Relaxed point defects in PAl4Cu3S6 (R3)

Each is one defect in a periodic cell, named by the atoms that it adds and removes. Nearby atoms may have rearranged, and its site needn't be the most stable one. Unless it was free, the lattice is the bulk crystal's, which may come from another functional.

One S vacancy (Al16Cu12P4S23, charge +2), relaxed in r2SCAN:
55
Lattice="-4.9654 -8.6003 0 4.9654 -8.6003 0 0 -5.7336 12.2471" pbc="T T T"
S -0.655 -13.531 0.018
S 2.107 -11.056 0.042
S -1.386 -9.899 0.008
Al 1.459 -7.43 2.249
Al -2.157 -6.183 2.204
Al 0.003 -17.215 2.303
Cu -0.783 -13.552 2.302
Cu -1.434 -9.785 2.329
Al 0.731 -3.625 2.252
Cu 2.139 -11.083 2.397
S -1.413 -15.611 3.029
S 1.384 -13.168 2.959
S -2.138 -11.862 3.035
P 0.002 -5.74 2.988
S 4.301 -10.633 3.079
S 0.71 -9.394 3.093
S -2.888 -8.143 3.061
Al 1.803 -12.402 4.966
Cu -1.992 -15.691 5.164
Cu -2.491 -8.603 5.189
Al -2.21 -11.916 5.282
Al 0.003 -5.738 5.322
Cu 4.149 -10.813 5.365
Al 0.675 -9.282 5.363
P -0.009 -11.44 6.036
S -2.888 -13.908 6.136
S -3.6 -10.303 6.112
S 2.819 -9.063 6.149
S 3.543 -12.829 6.238
S -0.716 -7.706 6.184
Cu -2.897 -13.923 8.435
Al 0.047 -11.399 8.395
Al -3.467 -10.287 8.387
Al 2.739 -8.995 8.427
Cu 3.524 -12.619 8.548
Cu -0.731 -7.812 8.493
Al 0.675 -15.046 9.118
S -0.76 -13.406 9.086
P -0.005 -17.233 9.154
S 2.849 -14.702 9.242
S -4.252 -12.243 9.199
S 2.085 -10.999 9.232
S -1.406 -9.864 9.184
S 1.403 -7.355 9.196
Cu -0.648 -13.652 11.369
Al 0.762 -20.837 11.467
Al 0.015 -17.255 11.535
Al -3.479 -16.041 11.466
Al 2.825 -14.781 11.528
Cu 2.173 -11.078 11.544
Cu -1.425 -9.827 11.508
P -4.921 -14.353 12.212
S 1.432 -13.135 12.233
S -2.074 -11.927 12.193
S 0.727 -9.416 12.246

One S vacancy (Al16Cu12P4S23, charge -2), loosely relaxed in r2SCAN:
55
Lattice="-4.9654 -8.6003 0 4.9654 -8.6003 0 0 -5.7336 12.2471" pbc="T T T"
S 2.081 -11.032 0.048
S -1.413 -9.899 0.003
S 1.427 -7.382 0.01
S -2.147 -6.098 0.038
S 0.72 -3.669 0.004
Al 0.019 -17.195 2.309
Cu -0.646 -13.562 2.304
Cu -1.425 -9.839 2.326
Al 1.453 -7.435 2.279
Al -2.259 -6.106 2.315
Al 0.721 -3.62 2.289
Cu 2.142 -11.163 2.387
S -1.426 -15.623 3.016
S -2.854 -8.176 3.043
P -0.008 -5.744 2.997
S -2.143 -11.895 3.07
S 4.294 -10.617 3.078
S 0.729 -9.43 3.076
S 1.405 -13.157 3.219
Cu 1.548 -16.373 5.342
Cu -0.771 -15.517 5.374
Al -2.226 -11.894 5.36
Cu 4.164 -10.828 5.437
Al 0.689 -9.446 5.362
Al -0.013 -5.778 5.376
Al 1.165 -13.845 5.762
P -0.002 -11.629 6.048
S -2.835 -13.966 6.086
S 3.442 -12.899 6.114
S -3.608 -10.207 6.084
S 2.827 -8.973 6.071
S -0.787 -7.812 6.07
Al 0.863 -14.746 8.215
Al 2.827 -8.998 8.341
Cu -2.782 -13.89 8.399
Cu 3.572 -12.694 8.406
Al -0.007 -11.504 8.384
Al -3.503 -10.207 8.355
Cu -0.683 -7.815 8.377
P 0.062 -17.044 9.024
S 2.108 -11.008 9.147
S -4.225 -12.204 9.183
S -1.4 -9.862 9.16
S 1.447 -7.369 9.169
S 2.934 -14.738 9.282
S -0.716 -13.423 9.318
Al 0.032 -17.153 11.381
Al -3.494 -16.023 11.437
Al 0.737 -20.789 11.453
Al 2.792 -14.771 11.493
Cu 2.172 -11.06 11.464
Cu -1.444 -9.785 11.467
Cu -0.745 -13.536 11.591
S -0.656 -19.167 12.211
P -4.935 -14.326 12.2

One S vacancy (Al16Cu12P4S23, charge +1, atomic moments summing to 0.4 μB), loosely relaxed in r2SCAN:
55
Lattice="-4.9654 -8.6003 0 4.9654 -8.6003 0 0 -5.7336 12.2471" pbc="T T T"
S -0.644 -13.486 0
S -1.42 -9.905 0.03
S 1.439 -7.365 0.002
S 2.11 -11.062 0.076
Al -2.17 -6.182 2.199
Al 0.74 -3.633 2.244
Al 0.003 -17.211 2.273
Cu -0.776 -13.561 2.282
Cu -1.452 -9.795 2.342
Al 1.46 -7.422 2.252
Cu 2.156 -11.109 2.432
S -1.409 -15.614 3.032
S 1.379 -13.193 2.965
S -2.135 -11.881 3.043
P -0.007 -5.74 2.99
S 4.326 -10.628 3.069
S 0.706 -9.392 3.081
S -2.897 -8.145 3.062
Al 1.875 -12.247 4.906
Cu -1.995 -15.698 5.164
Cu -2.496 -8.618 5.187
Al -2.196 -11.928 5.297
Al -0.004 -5.735 5.329
Cu 4.137 -10.809 5.361
Al 0.67 -9.317 5.357
P -0.006 -11.461 6.044
S -2.89 -13.922 6.138
S -3.597 -10.32 6.111
S 3.546 -12.839 6.245
S 2.809 -9.067 6.152
S -0.71 -7.722 6.161
Cu -2.894 -13.922 8.436
Al 0.026 -11.412 8.398
Al -3.475 -10.284 8.389
Al 2.757 -9.008 8.434
Cu 3.538 -12.62 8.543
Cu -0.715 -7.817 8.468
P -0.002 -17.238 9.111
S -0.765 -13.403 9.076
S 2.885 -14.7 9.203
S -4.247 -12.241 9.205
S 2.077 -11.007 9.221
S -1.411 -9.854 9.187
S 1.412 -7.363 9.192
Al 0.685 -15.045 9.385
Cu -0.614 -13.681 11.369
Al 0.746 -20.828 11.471
Al 0.03 -17.196 11.479
Al -3.498 -16.03 11.464
Al 2.757 -14.791 11.476
Cu 2.188 -11.052 11.532
Cu -1.443 -9.841 11.515
S -2.086 -11.944 12.195
S 0.718 -9.414 12.239
P -0.002 -5.752 12.186

One S vacancy (Al16Cu12P4S23, charge -1, atomic moments summing to 0.5 μB), loosely relaxed in r2SCAN:
55
Lattice="-4.9654 -8.6003 0 4.9654 -8.6003 0 0 -5.7336 12.2471" pbc="T T T"
S 2.092 -11.055 0.009
S -1.414 -9.883 0.04
S 0.719 -3.677 0.012
Al 0.01 -17.168 2.333
Cu -0.72 -13.557 2.322
Cu 2.172 -11.02 2.32
Al 1.474 -7.409 2.278
Al -2.222 -6.156 2.258
Al 0.713 -3.602 2.288
Cu -1.484 -9.72 2.386
S 1.428 -13.079 2.997
P -0.009 -5.731 3.001
S -1.418 -15.605 3.113
S -2.15 -11.841 3.062
S 4.3 -10.595 3.096
S 0.712 -9.379 3.087
S -2.929 -8.083 3.24
Al 1.175 -13.517 5.264
Al -2.236 -11.831 5.347
Al 0.741 -9.337 5.369
Al -0.029 -5.73 5.379
Cu -0.769 -15.208 5.511
Cu 4.155 -10.771 5.46
Cu 1.596 -16.051 5.802
P 0.009 -11.518 6.02
S -2.857 -13.888 6.103
S 3.37 -12.847 6.078
S -3.619 -10.181 6.129
S 2.873 -8.899 6.117
S -0.754 -7.755 6.107
Al 0.874 -15.279 8.111
Cu -2.731 -13.954 8.433
Cu 3.54 -12.746 8.382
Al 0.02 -11.55 8.36
Al -3.508 -10.334 8.389
Al 2.787 -9.061 8.381
Cu -0.684 -7.876 8.422
P 0.008 -17.261 9.149
S -0.539 -13.622 9.062
S 2.874 -14.795 9.206
S -4.231 -12.329 9.182
S 2.096 -11.072 9.164
S -1.395 -9.961 9.165
S 1.444 -7.409 9.192
Al 2.77 -14.784 11.449
Cu -0.677 -13.613 11.391
Al 0.729 -20.84 11.452
Al -0.003 -17.202 11.486
Al -3.488 -16.035 11.458
Cu 2.161 -11.074 11.479
Cu -1.436 -9.847 11.48
S -0.668 -19.233 12.244
S 1.427 -13.13 12.245
S -2.121 -11.93 12.224
P 0.01 -5.754 12.214

One S vacancy (Al16Cu12P4S23, charge -3, atomic moments summing to 0.4 μB), loosely relaxed in r2SCAN:
55
Lattice="-4.9654 -8.6003 0 4.9654 -8.6003 0 0 -5.7336 12.2471" pbc="T T T"
S 2.084 -11.025 0.034
S -1.406 -9.899 0.009
S 1.428 -7.379 0.013
S -2.15 -6.098 0.036
S 0.72 -3.657 0.011
Al 0.019 -17.177 2.313
Cu -0.656 -13.57 2.305
Cu -1.418 -9.844 2.338
Al 1.466 -7.431 2.288
Al -2.262 -6.114 2.322
Al 0.711 -3.627 2.299
Cu 2.147 -11.154 2.376
S -2.854 -8.183 3.048
P -0.016 -5.749 3.008
S -1.425 -15.622 3.055
S -2.152 -11.899 3.068
S 4.3 -10.606 3.07
S 0.739 -9.424 3.08
S 1.404 -13.153 3.185
Cu 1.604 -16.348 5.383
Al -2.2 -11.888 5.369
Cu 4.212 -10.799 5.45
Al 0.729 -9.445 5.383
Al -0.042 -5.735 5.404
Cu -0.812 -15.492 5.506
Al 1.133 -13.944 5.738
P 0.029 -11.646 6.024
S -2.885 -13.919 6.104
S 3.429 -12.837 6.094
S -3.559 -10.168 6.077
S 2.865 -8.962 6.09
S -0.691 -7.807 6.085
Al 0.768 -14.819 8.081
Al -3.497 -10.205 8.344
Cu -2.787 -13.883 8.412
Cu 3.555 -12.715 8.385
Al 0 -11.553 8.351
Al 2.822 -9.009 8.351
Cu -0.698 -7.811 8.393
P 0.052 -17.066 9.028
S 2.099 -11.019 9.144
S -1.387 -9.887 9.143
S -4.242 -12.197 9.181
S 1.442 -7.373 9.178
S 2.877 -14.746 9.252
S -0.722 -13.444 9.325
Al 0.737 -20.791 11.446
Al 0.033 -17.156 11.375
Al -3.488 -16.013 11.44
Al 2.788 -14.763 11.455
Cu 2.166 -11.057 11.457
Cu -1.444 -9.787 11.451
Cu -0.743 -13.531 11.588
S -0.658 -19.17 12.209
P -4.944 -14.324 12.199

One P vacancy (Al16Cu12P3S24, charge -3), loosely relaxed in r2SCAN:
55
Lattice="-4.9654 -8.6003 0 4.9654 -8.6003 0 0 -5.7336 12.2471" pbc="T T T"
Al 0.086 -16.973 2.015
Cu -0.751 -13.551 2.247
Al 1.484 -7.344 2.24
Al -2.204 -6.179 2.207
Al 0.699 -3.506 2.205
Cu 2.2 -11.038 2.269
Cu -1.427 -9.739 2.286
S 1.42 -13.088 3.034
S -2.147 -11.828 3.043
S 4.34 -10.449 2.972
P -0.007 -5.661 2.963
S -1.444 -15.569 3.128
S 0.743 -9.348 3.074
S -2.839 -8.124 3.167
Al 1.464 -13.159 5.289
Al -2.215 -11.874 5.297
Cu 4.281 -10.668 5.27
Al 0.742 -9.331 5.331
Al -0.008 -5.688 5.307
Cu -1.461 -15.555 5.403
Cu -2.783 -8.188 5.452
P 0.001 -11.471 6.047
S 0.702 -15.122 6.144
S -2.896 -13.87 6.108
S 3.54 -12.711 6.094
S 2.842 -9.035 6.134
S -0.626 -7.711 6.138
S -3.543 -10.255 6.16
Al 0.707 -15.137 8.428
Cu -2.834 -13.933 8.43
Cu 3.556 -12.702 8.433
Al -0.015 -11.487 8.428
Al 2.772 -9.079 8.423
Al -3.546 -10.458 8.463
Cu -0.712 -7.847 8.484
P 0.016 -17.289 9.139
S 2.789 -14.767 9.131
S 1.457 -7.422 9.134
S -0.678 -13.508 9.193
S 2.062 -11.069 9.217
S -1.442 -9.924 9.196
S -4.282 -12.382 9.29
Al 0.095 -17.353 11.532
Al -3.485 -15.612 11.454
Al 3.021 -14.488 11.467
Cu -0.764 -13.576 11.578
Cu 2.168 -10.901 11.618
Cu -1.484 -9.902 11.591
Al 0.405 -21.89 11.833
S -0.587 -19.414 12.218
S 2.178 -16.664 12.205
S -1.296 -15.714 12.242
S 1.353 -13.018 12.246
S -2.288 -11.978 12.236
S 0.685 -9.17 12.204

One P vacancy (Al16Cu12P3S24, charge +1), relaxed in r2SCAN:
55
Lattice="-4.9654 -8.6003 0 4.9654 -8.6003 0 0 -5.7336 12.2471" pbc="T T T"
S -0.661 -13.535 0.023
S 2.119 -11.041 0.026
S -1.4 -9.907 0.021
S 1.449 -7.319 0.01
S -2.154 -6.194 0.001
S 0.655 -3.595 0.013
Al 0.021 -17.18 2.193
Cu -0.704 -13.563 2.33
Cu 2.17 -11.061 2.345
Cu -1.415 -9.818 2.332
Al 1.471 -7.418 2.292
Al -2.198 -6.159 2.277
Al 0.733 -3.6 2.291
S -1.385 -15.632 3.03
S 4.309 -10.571 3.018
S -2.883 -8.18 3.021
P 0.004 -5.728 2.997
S 1.43 -13.111 3.066
S -2.127 -11.881 3.057
S 0.729 -9.398 3.077
Al 1.475 -13.154 5.336
Al -2.2 -11.907 5.328
Al 0.72 -9.35 5.349
Cu -1.404 -15.539 5.376
Cu 4.245 -10.674 5.354
Cu -2.807 -8.217 5.355
Al 0.002 -5.726 5.358
S 0.748 -15.146 6.135
S -2.869 -13.917 6.123
S 3.561 -12.727 6.121
P -0.002 -11.478 6.062
S -3.551 -10.267 6.129
S 2.823 -8.998 6.128
S -0.687 -7.746 6.121
Al 0.738 -15.092 8.407
Cu -2.788 -13.905 8.44
Cu 3.515 -12.654 8.434
Al 0 -11.463 8.411
Al -3.52 -10.326 8.402
Al 2.748 -9.005 8.398
Cu -0.727 -7.839 8.433
P -0.002 -17.216 9.129
S 2.865 -14.726 9.205
S -0.649 -13.487 9.199
S -4.268 -12.317 9.238
S 2.076 -11.009 9.202
S -1.434 -9.892 9.185
S 1.387 -7.336 9.207
Al 2.66 -14.755 11.434
Al 0.708 -20.909 11.505
Al 0.022 -17.238 11.47
Al -3.465 -16.002 11.455
Cu -0.697 -13.583 11.512
Cu 2.14 -10.963 11.517
Cu -1.475 -9.863 11.485

One P vacancy (Al16Cu12P3S24, charge -1), loosely relaxed in r2SCAN:
55
Lattice="-4.9654 -8.6003 0 4.9654 -8.6003 0 0 -5.7336 12.2471" pbc="T T T"
S 2.059 -11.103 0.079
S 1.425 -7.255 0.057
Al -0.431 -17.284 1.92
Cu -0.772 -13.624 2.24
Al -2.285 -6.208 2.215
Al 0.663 -3.556 2.217
Cu -1.512 -9.78 2.286
Al 1.388 -7.354 2.312
Cu 2.092 -11.102 2.381
S -3.149 -8.214 2.803
S -2.17 -11.893 3.006
P -0.1 -5.685 2.997
S -1.487 -15.632 3.111
S 1.351 -13.168 3.091
S 4.226 -10.63 3.104
S 0.646 -9.372 3.079
Cu -2.863 -8.196 5.156
Al -2.213 -11.905 5.274
Al 0.694 -9.343 5.343
Al -0.033 -5.71 5.346
Cu -1.368 -15.568 5.433
Al 1.455 -13.185 5.352
Cu 4.24 -10.706 5.409
S -2.878 -13.913 6.065
P -0.016 -11.484 6.06
S -3.533 -10.244 6.086
S 2.805 -9.017 6.136
S -0.741 -7.739 6.09
S 0.781 -15.16 6.232
S 3.526 -12.752 6.19
Cu -2.715 -13.93 8.369
Al 0.031 -11.455 8.425
Al -3.461 -10.309 8.368
Al 2.783 -9.016 8.409
Cu -0.716 -7.763 8.441
Cu 3.536 -12.728 8.529
Al 0.868 -15.09 8.551
P 0.04 -17.24 9.132
S -4.181 -12.305 9.121
S 1.45 -7.341 9.133
S -0.601 -13.485 9.208
S 2.105 -11.013 9.235
S -1.386 -9.862 9.176
S 2.936 -14.73 9.493
Al -3.422 -15.486 11.398
Al -3.974 -12.69 11.38
Al 0.032 -17.398 11.491
Cu -1.358 -9.744 11.52
Cu -0.649 -13.604 11.551
Cu 2.176 -10.853 11.593
Al 2.89 -14.734 11.928
S -0.525 -19.517 12.185
S -1.301 -15.699 12.224
S -2.021 -11.841 12.213
S 0.743 -9.04 12.205

One P vacancy (Al16Cu12P3S24, charge -2, atomic moments summing to 0.4 μB), loosely relaxed in r2SCAN:
55
Lattice="-4.9654 -8.6003 0 4.9654 -8.6003 0 0 -5.7336 12.2471" pbc="T T T"
S 2.093 -11.008 0.028
S -1.317 -9.948 0.01
S 1.394 -7.269 0.028
Al -0.227 -17.397 1.799
Cu -0.764 -13.642 2.243
Al -2.257 -6.227 2.205
Al 0.667 -3.593 2.231
Cu 2.139 -11.11 2.324
Cu -1.472 -9.781 2.308
Al 1.451 -7.387 2.274
S -3.047 -8.205 2.92
S -1.399 -15.717 3.012
S -2.158 -11.907 3.012
P -0.06 -5.733 2.99
S 1.38 -13.165 3.068
S 4.256 -10.648 3.115
S 0.7 -9.386 3.086
Cu -2.823 -8.175 5.233
Cu -1.387 -15.584 5.325
Al 1.452 -13.179 5.327
Al -2.209 -11.906 5.274
Al 0.716 -9.34 5.344
Al -0.021 -5.722 5.335
Cu 4.246 -10.689 5.417
S -2.867 -13.924 6.06
P -0.014 -11.478 6.06
S -3.522 -10.24 6.098
S -0.701 -7.741 6.129
S 0.744 -15.147 6.195
S 3.528 -12.754 6.15
S 2.809 -9.001 6.173
Cu -2.757 -13.948 8.384
Al 0.014 -11.451 8.43
Al -3.48 -10.296 8.382
Al 0.822 -15.078 8.507
Cu 3.529 -12.702 8.495
Al 2.736 -8.969 8.465
Cu -0.691 -7.757 8.481
P 0.018 -17.22 9.129
S -4.209 -12.288 9.098
S -0.636 -13.477 9.197
S 2.087 -11.005 9.228
S -1.4 -9.862 9.188
S 1.427 -7.313 9.27
S 2.888 -14.715 9.38
Al -4.187 -12.74 11.379
Al 0.049 -17.325 11.501
Al -3.541 -15.461 11.648
Cu -0.699 -13.591 11.559
Cu 2.163 -10.879 11.608
Cu -1.418 -9.789 11.565
Al 3.017 -14.604 11.818
S -0.557 -19.428 12.182
S -2.14 -11.88 12.2
S 0.717 -9.135 12.231

One P vacancy (Al16Cu12P3S24, charge -4, atomic moments summing to 0.4 μB), relaxed in r2SCAN:
55
Lattice="-4.9654 -8.6003 0 4.9654 -8.6003 0 0 -5.7336 12.2471" pbc="T T T"
Al -0.043 -17.326 1.666
Cu -0.764 -13.61 2.246
Al 1.516 -7.401 2.225
Al -2.224 -6.235 2.2
Al 0.661 -3.589 2.223
Cu 2.201 -11.098 2.262
Cu -1.445 -9.756 2.279
S -1.371 -15.693 3.016
S 1.408 -13.143 3.048
S -2.159 -11.877 3.035
S -2.956 -8.174 3.038
P -0.016 -5.752 2.972
S 4.297 -10.608 3.094
S 0.735 -9.391 3.075
Cu -1.434 -15.575 5.301
Al 1.459 -13.182 5.296
Al -2.217 -11.89 5.284
Al 0.742 -9.341 5.322
Cu -2.793 -8.161 5.319
Al -0.005 -5.732 5.307
Cu 4.267 -10.696 5.375
P -0.004 -11.477 6.048
S -2.88 -13.901 6.094
S 3.538 -12.767 6.119
S -3.52 -10.23 6.131
S -0.654 -7.743 6.137
S 0.708 -15.131 6.168
S 2.825 -9.014 6.166
Cu -2.816 -13.945 8.439
Al 0.001 -11.457 8.429
Al -3.51 -10.319 8.426
Al 0.786 -15.079 8.473
Cu 3.547 -12.703 8.465
Al 2.728 -8.971 8.47
Cu -0.682 -7.784 8.492
P 0.004 -17.209 9.137
S -0.66 -13.474 9.193
S -4.237 -12.275 9.171
S 2.08 -11.024 9.202
S -1.411 -9.879 9.197
S 2.847 -14.736 9.256
S 1.424 -7.348 9.276
Al 0.038 -17.232 11.538
Al 0.508 -21.457 11.568
Cu -0.731 -13.558 11.589
Cu 2.152 -11.005 11.61
Cu -1.447 -9.823 11.62
Al 3.308 -14.535 11.728
Al -3.783 -15.495 11.769
S -0.61 -19.292 12.196
S 2.116 -16.689 12.219
S -1.398 -15.647 12.235
S 1.418 -13.101 12.242
S -2.223 -11.902 12.216
S 0.724 -9.286 12.236

One Cu vacancy (Al16Cu11P4S24, charge -1), relaxed in r2SCAN:
55
Lattice="-4.9654 -8.6003 0 4.9654 -8.6003 0 0 -5.7336 12.2471" pbc="T T T"
S -0.665 -13.474 0.006
S 2.089 -11.028 0.012
S -1.419 -9.885 0.004
S 1.42 -7.378 0.01
S 0.718 -3.658 0.012
Al 0.01 -17.195 2.283
Cu -0.71 -13.563 2.316
Cu 2.169 -11.062 2.322
Cu -1.428 -9.805 2.317
Al 1.464 -7.425 2.271
Al -2.201 -6.165 2.26
Al 0.728 -3.616 2.273
P -0.003 -5.738 3.003
S -1.412 -15.62 3.067
S 1.426 -13.117 3.069
S -2.134 -11.876 3.06
S 4.305 -10.61 3.068
S 0.727 -9.404 3.078
S -2.875 -8.162 3.079
Al 1.469 -13.163 5.345
Al -2.201 -11.897 5.335
Cu -1.43 -15.546 5.39
Cu 4.256 -10.699 5.384
Al 0.71 -9.326 5.357
Cu -2.759 -8.192 5.409
Al -0.003 -5.769 5.365
S 0.725 -15.139 6.148
S -2.879 -13.898 6.129
S 3.558 -12.757 6.122
P 0.001 -11.476 6.062
S -3.542 -10.25 6.128
S 2.835 -9.017 6.12
S -0.645 -7.747 6.159
Al 0.744 -15.076 8.432
Cu 3.509 -12.709 8.445
Al -0.026 -11.446 8.433
Al -3.461 -10.289 8.41
Al 2.737 -9.014 8.401
Cu -2.826 -13.967 8.459
P -0.008 -17.215 9.114
S 2.819 -14.755 9.186
S -0.687 -13.481 9.184
S -4.256 -12.268 9.191
S 2.083 -11.04 9.19
S -1.404 -9.859 9.163
S 1.386 -7.408 9.175
Al -3.499 -16.021 11.404
Al 2.751 -14.758 11.41
Al 0.719 -20.82 11.453
Al 0.01 -17.19 11.463
Cu -0.715 -13.561 11.493
Cu 2.16 -11.055 11.502
Cu -1.432 -9.807 11.455
S -2.141 -11.871 12.241
P -0.009 -5.741 12.183

One Al vacancy (Al15Cu12P4S24, charge -3), loosely relaxed in r2SCAN:
55
Lattice="-4.9654 -8.6003 0 4.9654 -8.6003 0 0 -5.7336 12.2471" pbc="T T T"
S -0.658 -13.467 0.005
S 2.075 -11.016 0.014
S -1.397 -9.893 0.003
S 1.425 -7.4 0.002
S -2.151 -6.123 0.009
S 0.728 -3.655 0.019
Al 1.471 -7.434 2.245
Al 0.016 -17.189 2.276
Cu -0.691 -13.564 2.312
Cu 2.172 -11.048 2.31
Cu -1.419 -9.835 2.302
Al -2.221 -6.15 2.262
Al 0.728 -3.622 2.28
S -2.861 -8.174 3.048
P -0.006 -5.75 3.002
S -1.418 -15.624 3.051
S 1.435 -13.093 3.072
S -2.141 -11.889 3.088
S 4.315 -10.606 3.074
S 0.727 -9.396 3.102
Cu -1.387 -15.529 5.383
Al 1.407 -13.268 5.379
Al -2.205 -11.907 5.382
Cu 4.252 -10.697 5.41
Al 0.725 -9.37 5.393
Cu -2.831 -8.145 5.393
Al -0.021 -5.727 5.379
S 0.704 -15.16 6.131
S -2.901 -13.916 6.142
S 3.526 -12.754 6.13
P -0.007 -11.493 6.083
S -3.537 -10.247 6.136
S 2.824 -9.009 6.136
S -0.664 -7.752 6.14
Cu -2.747 -13.887 8.493
Cu 3.516 -12.739 8.502
Al -0.068 -11.546 8.484
Al -3.561 -10.219 8.452
Al 2.87 -9.049 8.451
Cu -0.713 -7.755 8.505
P 0.042 -17.094 9.066
S 2.802 -14.759 9.177
S -0.65 -13.501 9.191
S -4.251 -12.255 9.199
S 2.063 -11.037 9.182
S -1.418 -9.85 9.17
S 1.457 -7.393 9.185
Al 0.014 -17.198 11.339
Al 2.78 -14.774 11.331
Al 0.714 -20.819 11.447
Al -3.471 -16.006 11.43
Cu -0.729 -13.529 11.437
Cu 2.172 -11.077 11.486
Cu -1.447 -9.788 11.475
P 0.004 -5.745 12.187

One Al vacancy (Al15Cu12P4S24, charge -2, atomic moments summing to 0.8 μB), loosely relaxed in r2SCAN:
55
Lattice="-4.9654 -8.6003 0 4.9654 -8.6003 0 0 -5.7336 12.2471" pbc="T T T"
S -0.657 -13.469 0.008
S 2.082 -11.021 0.016
S -1.393 -9.897 0.004
S 1.431 -7.399 0
S -2.144 -6.128 0
S 0.728 -3.662 0.016
Al 0.012 -17.192 2.285
Cu -0.694 -13.565 2.311
Cu 2.174 -11.047 2.313
Cu -1.421 -9.827 2.306
Al 1.468 -7.435 2.25
Al -2.217 -6.15 2.261
Al 0.729 -3.617 2.28
P -0.005 -5.747 2.995
S -1.42 -15.619 3.056
S 1.434 -13.094 3.061
S -2.139 -11.886 3.08
S 4.313 -10.608 3.08
S 0.725 -9.399 3.097
S -2.865 -8.168 3.053
Cu -1.377 -15.516 5.384
Al 1.404 -13.267 5.357
Al -2.206 -11.902 5.365
Cu 4.248 -10.702 5.415
Al 0.729 -9.368 5.381
Cu -2.838 -8.131 5.389
Al -0.024 -5.735 5.363
S -2.906 -13.914 6.136
S 3.523 -12.764 6.123
P -0.005 -11.493 6.068
S -3.538 -10.243 6.135
S 2.826 -9.006 6.137
S -0.668 -7.755 6.145
S 0.697 -15.153 6.152
Al -0.034 -11.533 8.448
Al -3.543 -10.209 8.434
Al 2.878 -9.05 8.439
Cu -2.759 -13.884 8.492
Cu 3.524 -12.758 8.499
Cu -0.741 -7.741 8.528
P 0.05 -17.098 9.076
S 2.762 -14.765 9.177
S -0.69 -13.475 9.199
S -4.248 -12.258 9.186
S 2.083 -11.056 9.189
S -1.401 -9.857 9.181
S 1.45 -7.406 9.189
Al 0.02 -17.203 11.358
Al -3.472 -16.014 11.446
Al 2.783 -14.777 11.354
Cu -0.724 -13.532 11.441
Al 0.716 -20.816 11.454
Cu 2.174 -11.074 11.497
Cu -1.447 -9.79 11.483
P 0.009 -5.741 12.188

One interstitial S atom (Al16Cu12P4S25, charge -2), loosely relaxed in r2SCAN:
57
Lattice="-4.9654 -8.6003 0 4.9654 -8.6003 0 0 -5.7336 12.2471" pbc="T T T"
S -0.595 -13.435 0.007
S 2.082 -10.993 0.008
S 1.466 -7.336 0.007
S -1.291 -9.82 0.099
S -2.102 -6.197 0.064
Al 0.832 -3.551 2.175
Al -0.027 -17.168 2.268
Cu -0.647 -13.535 2.308
Cu 2.232 -11.114 2.312
Al 1.491 -7.428 2.278
Al -2.107 -6.248 2.322
Cu -1.309 -9.78 2.388
P 0.105 -5.628 2.869
S 1.507 -13.18 3.035
S 4.361 -10.62 3.013
S -2.922 -8.231 3.032
S -1.394 -15.57 3.062
S -2.067 -11.856 3.052
S 0.861 -9.441 3.064
Al 0.048 -5.616 5.217
Al 1.51 -13.227 5.295
Al -2.12 -11.948 5.326
Cu 4.379 -10.705 5.312
S -0.808 -7.599 5.252
Cu -1.427 -15.56 5.371
Al 0.728 -9.305 5.416
Cu -2.952 -8.266 5.426
P 0.066 -11.583 5.941
S 2.969 -9.057 6.017
S 0.716 -15.155 6.149
S -2.874 -13.914 6.133
S 3.581 -12.724 6.092
S -3.461 -10.311 6.175
S 0.256 -8.986 7.621
Al 0.055 -11.182 8.321
Al 2.473 -8.959 8.3
Al 0.624 -15.06 8.416
Cu -2.709 -13.707 8.444
Cu 3.506 -12.718 8.388
Al -3.626 -10.279 8.448
Cu -1.234 -8.029 8.934
P -0.147 -17.185 9.075
S -0.584 -13.314 9.145
S 2.747 -14.72 9.193
S -4.341 -12.285 9.196
S 2.173 -11.06 9.221
S -3.293 -15.67 9.38
S -1.707 -10.178 9.548
Al 0.007 -17.152 11.414
Cu -0.65 -13.538 11.43
Al 0.766 -20.793 11.455
Al -3.369 -15.88 11.527
Al 2.766 -14.735 11.45
Cu 2.248 -11.044 11.497
Cu -1.376 -9.789 11.78
P 4.958 -14.295 12.194
S 0.83 -9.311 12.185

One interstitial S atom (Al16Cu12P4S25, charge -1, atomic moments summing to 0.8 μB), relaxed in r2SCAN:
57
Lattice="-4.9654 -8.6003 0 4.9654 -8.6003 0 0 -5.7336 12.2471" pbc="T T T"
S -0.621 -13.426 0.014
S 2.064 -10.982 0.011
S 1.441 -7.326 0.008
S -2.112 -6.177 0.019
S -1.332 -9.816 0.07
Al 0.808 -3.554 2.198
Al -0.025 -17.152 2.29
Cu -0.663 -13.525 2.313
Cu 2.232 -11.102 2.312
Al 1.485 -7.411 2.275
Al -2.131 -6.209 2.28
Cu -1.344 -9.778 2.366
P 0.075 -5.637 2.875
S 1.492 -13.158 3.023
S -2.086 -11.847 3.049
S 4.351 -10.605 3.022
S 0.829 -9.429 3.027
S -2.905 -8.199 3.019
S -1.403 -15.558 3.067
Al 0.041 -5.625 5.213
Al 1.512 -13.227 5.281
Al -2.136 -11.937 5.32
Cu 4.348 -10.71 5.322
Al 0.727 -9.32 5.336
Cu -1.431 -15.55 5.375
Cu -2.95 -8.254 5.369
S -0.795 -7.606 5.407
P 0.059 -11.585 5.935
S 2.954 -9.045 6.003
S 0.717 -15.155 6.14
S -2.878 -13.907 6.131
S 3.578 -12.733 6.097
S -3.479 -10.29 6.159
S 0.326 -9.125 7.624
Al 0.078 -11.281 8.334
Al 2.52 -9.026 8.302
Al 0.656 -15.07 8.399
Cu -2.731 -13.79 8.444
Cu 3.557 -12.755 8.401
Al -3.629 -10.254 8.426
Cu -0.766 -7.896 9.035
P -0.153 -17.169 9.084
S 2.789 -14.762 9.208
S -0.608 -13.361 9.154
S -4.283 -12.265 9.205
S 2.199 -11.124 9.236
S 1.529 -7.128 9.374
S -1.659 -10.025 9.482
Al -0.009 -17.15 11.428
Cu -0.664 -13.535 11.443
Al 0.739 -20.779 11.467
Al 2.747 -14.718 11.472
Cu 2.228 -11.038 11.506
Al -3.425 -15.889 11.566
Cu -1.425 -9.792 11.721
P 4.935 -14.277 12.211
S 0.794 -9.325 12.202
